Relaxed surfaces of MnFe2Co4Ge (I4/mmm)

Miller indices refer to the conventional cell with roughly a = 4.0 Å, c = 11.4 Å. A slab's termination, or an adsorbate's site, needn't be the most stable one. Unless it was free, the lattice is the bulk crystal's, which may come from another functional.

A (001) slab (8 Co, 4 Fe, 2 Ge and 2 Mn atoms, net moment 31.5 μB), relaxed in r2SCAN with the first 8 atoms held:
16
Lattice="4.0134 0 0 0 4.0134 0 0 0 24.2492" pbc="T T F"
Fe 0 0 10.018
Fe 2.007 2.007 9.99
Co 2.007 0 11.381
Co 0 2.007 11.381
Ge 0 0 12.868
Mn 2.007 2.007 12.868
Co 2.007 0 14.354
Co 0 2.007 14.354
Mn 0 0 7.073
Ge 2.007 2.007 7.189
Co 2.007 0 8.611
Co 0 2.007 8.611
Fe 0 0 15.775
Fe 2.007 2.007 15.782
Co 2.007 0 17.079
Co 0 2.007 17.079

A (114) slab (24 Co, 12 Fe, 6 Ge and 6 Mn atoms, net moment 93.2 μB), relaxed in r2SCAN:
48
Lattice="5.6758 0 0 2.8379 8.0637 0 0 0 24.4361" pbc="T T F"
Ge 2.838 2.025 7.147
Mn 5.676 2.065 7.139
Co 1.468 4.137 7.225
Co 4.208 4.137 7.225
Fe 5.676 6.066 7.21
Fe 2.838 6.155 7.241
Co 4.296 8.034 7.171
Co 7.056 8.034 7.171
Mn 2.838 0.073 9.199
Ge 5.676 0.078 9.191
Co 1.422 2.127 9.228
Co 4.254 2.127 9.228
Fe 2.838 4.094 9.185
Fe 5.676 4.105 9.162
Co 4.258 6.079 9.169
Co 7.093 6.079 9.169
Fe 2.838 2.118 11.218
Fe 5.676 2.099 11.197
Co 4.263 4.084 11.167
Co 7.088 4.084 11.167
Mn 2.838 6.137 11.216
Ge 5.676 6.139 11.22
Co 1.418 0.128 11.252
Co 4.258 0.128 11.252
Fe 2.838 0.1 13.218
Fe 5.676 0.119 13.24
Co 1.418 2.09 13.184
Co 4.258 2.09 13.184
Ge 2.838 4.143 13.216
Mn 5.676 4.145 13.22
Co 4.25 6.198 13.269
Co 7.101 6.198 13.269
Co 1.422 0.092 15.208
Co 4.254 0.092 15.208
Mn 2.838 2.145 15.237
Ge 5.676 2.14 15.245
Co 4.255 4.203 15.267
Co 7.096 4.203 15.267
Fe 2.838 6.177 15.274
Fe 5.676 6.188 15.251
Fe 5.676 4.127 17.195
Fe 2.838 4.216 17.226
Co 4.306 6.145 17.211
Co 7.045 6.145 17.211
Ge 2.838 0.193 17.289
Mn 5.676 0.153 17.297
Co 1.458 2.248 17.265
Co 4.218 2.248 17.265

A (100) slab (24 Co, 12 Fe, 6 Ge and 6 Mn atoms, net moment 92.5 μB), relaxed in r2SCAN:
48
Lattice="4.0134 0 0 0 11.4557 0 0 0 24.3135" pbc="T T F"
Ge 2.007 0 7.105
Mn 2.007 5.728 7.084
Co 0 1.429 7.18
Fe 2.007 2.809 7.182
Co 0 4.199 7.173
Co 0 7.256 7.173
Fe 2.007 8.647 7.182
Co 0 10.027 7.18
Fe 0 2.862 9.132
Co 2.007 4.228 9.137
Ge 0 5.728 9.121
Co 2.007 7.227 9.137
Fe 0 8.594 9.132
Mn 0 0 9.178
Co 2.007 1.471 9.165
Co 2.007 9.984 9.165
Co 0 4.241 11.138
Mn 2.007 5.728 11.135
Co 0 7.215 11.138
Ge 2.007 0 11.175
Co 0 1.486 11.175
Fe 2.007 2.847 11.152
Fe 2.007 8.609 11.152
Co 0 9.97 11.175
Co 2.007 4.242 13.139
Ge 0 5.728 13.138
Co 2.007 7.214 13.139
Mn 0 0 13.179
Co 2.007 1.487 13.175
Fe 0 2.881 13.161
Fe 0 8.575 13.161
Co 2.007 9.969 13.175
Co 0 4.256 15.148
Mn 2.007 5.728 15.136
Co 0 7.199 15.148
Ge 2.007 0 15.192
Co 0 1.5 15.177
Fe 2.007 2.866 15.181
Fe 2.007 8.589 15.181
Co 0 9.956 15.177
Co 2.007 1.528 17.141
Fe 0 2.919 17.132
Co 2.007 4.299 17.133
Co 2.007 7.157 17.133
Fe 0 8.537 17.132
Co 2.007 9.927 17.141
Mn 0 0 17.23
Ge 0 5.728 17.208

A (116) slab (28 Co, 14 Fe, 7 Ge and 7 Mn atoms, net moment 109.2 μB), relaxed in r2SCAN with the first 20 atoms held:
56
Lattice="5.6758 0 0 0 10.2612 0 0 0 24.9276" pbc="T T F"
Fe 0 9.497 10.647
Fe 2.838 9.513 10.671
Co 1.419 1.19 11.01
Co 4.257 1.19 11.01
Ge 0 3.197 11.451
Mn 2.838 3.197 11.451
Co 1.419 5.204 11.892
Co 4.257 5.204 11.892
Fe 2.838 7.143 12.231
Fe 0 7.159 12.255
Co 1.419 9.097 12.594
Co 4.257 9.097 12.594
Mn 0 0.843 13.035
Ge 2.838 0.843 13.035
Co 1.419 2.85 13.477
Co 4.257 2.85 13.477
Fe 0 4.788 13.815
Fe 2.838 4.804 13.839
Co 1.419 6.742 14.178
Co 4.257 6.742 14.178
Co 1.428 1.967 7.223
Co 4.248 1.967 7.223
Fe 0 3.892 7.541
Fe 2.838 3.919 7.561
Co 1.388 5.821 7.871
Co 4.288 5.821 7.871
Ge 0 7.858 8.279
Mn 2.838 7.897 8.254
Co 1.379 9.932 8.724
Co 4.296 9.932 8.724
Fe 0 1.603 9.08
Fe 2.838 1.556 9.06
Co 1.423 3.542 9.46
Co 4.253 3.542 9.46
Mn 0 5.547 9.865
Ge 2.838 5.551 9.855
Co 1.419 7.554 10.31
Co 4.256 7.554 10.31
Ge 0 8.738 14.626
Mn 2.838 8.749 14.616
Co 1.415 0.497 15.046
Co 4.261 0.497 15.046
Fe 0 2.443 15.414
Fe 2.838 2.435 15.42
Co 1.423 4.402 15.761
Co 4.253 4.402 15.761
Ge 2.838 6.435 16.207
Mn 0 6.383 16.281
Co 1.449 8.451 16.628
Co 4.226 8.451 16.628
Fe 0 0.051 16.949
Fe 2.838 0.121 16.947
Co 1.4 2.008 17.322
Co 4.276 2.008 17.322
Ge 0 3.958 17.722
Mn 2.838 4.079 17.779

A (001) slab (32 Co, 16 Fe, 8 Ge and 8 Mn atoms, net moment 125.3 μB), relaxed in r2SCAN:
64
Lattice="5.6758 0 0 0 11.3516 0 0 0 25.7357" pbc="T T F"
Mn 0 0.046 7.141
Mn 2.838 2.792 7.141
Ge 0 2.878 7.252
Ge 2.838 11.312 7.252
Co 1.419 1.419 8.628
Co 4.257 1.419 8.628
Co 1.396 4.314 8.629
Co 4.28 4.314 8.629
Co 1.442 9.876 8.629
Co 4.234 9.876 8.629
Co 1.419 7.095 8.693
Co 4.257 7.095 8.693
Fe 0 2.871 9.995
Fe 2.838 2.886 9.993
Fe 0 5.72 10.019
Fe 2.838 5.699 9.983
Fe 0 8.49 9.983
Fe 2.838 8.469 10.019
Fe 0 11.303 9.993
Fe 2.838 11.318 9.995
Co 1.419 1.419 11.356
Co 4.257 1.419 11.356
Co 1.422 4.267 11.392
Co 4.254 4.267 11.392
Co 1.419 7.095 11.428
Co 4.257 7.095 11.428
Co 1.416 9.922 11.392
Co 4.26 9.922 11.392
Ge 0 0.002 12.843
Mn 2.838 0.002 12.848
Mn 0 2.836 12.848
Ge 2.838 2.836 12.843
Ge 0 5.678 12.892
Mn 2.838 5.677 12.888
Mn 0 8.512 12.888
Ge 2.838 8.511 12.892
Co 1.419 1.419 14.307
Co 4.257 1.419 14.307
Co 1.416 4.246 14.344
Co 4.26 4.246 14.344
Co 1.422 9.943 14.344
Co 4.254 9.943 14.344
Co 1.419 7.095 14.38
Co 4.257 7.095 14.38
Fe 0 0.044 15.716
Fe 2.838 2.794 15.716
Fe 0 5.628 15.743
Fe 2.838 5.642 15.74
Fe 0 8.547 15.74
Fe 2.838 8.562 15.743
Fe 2.838 0.023 15.753
Fe 0 2.815 15.753
Co 1.419 1.419 17.043
Co 4.257 1.419 17.043
Co 1.442 4.2 17.107
Co 4.234 4.2 17.107
Co 1.419 7.095 17.108
Co 4.257 7.095 17.108
Co 1.396 9.989 17.107
Co 4.28 9.989 17.107
Ge 2.838 5.636 18.484
Ge 0 8.553 18.484
Mn 0 5.721 18.595
Mn 2.838 8.468 18.595
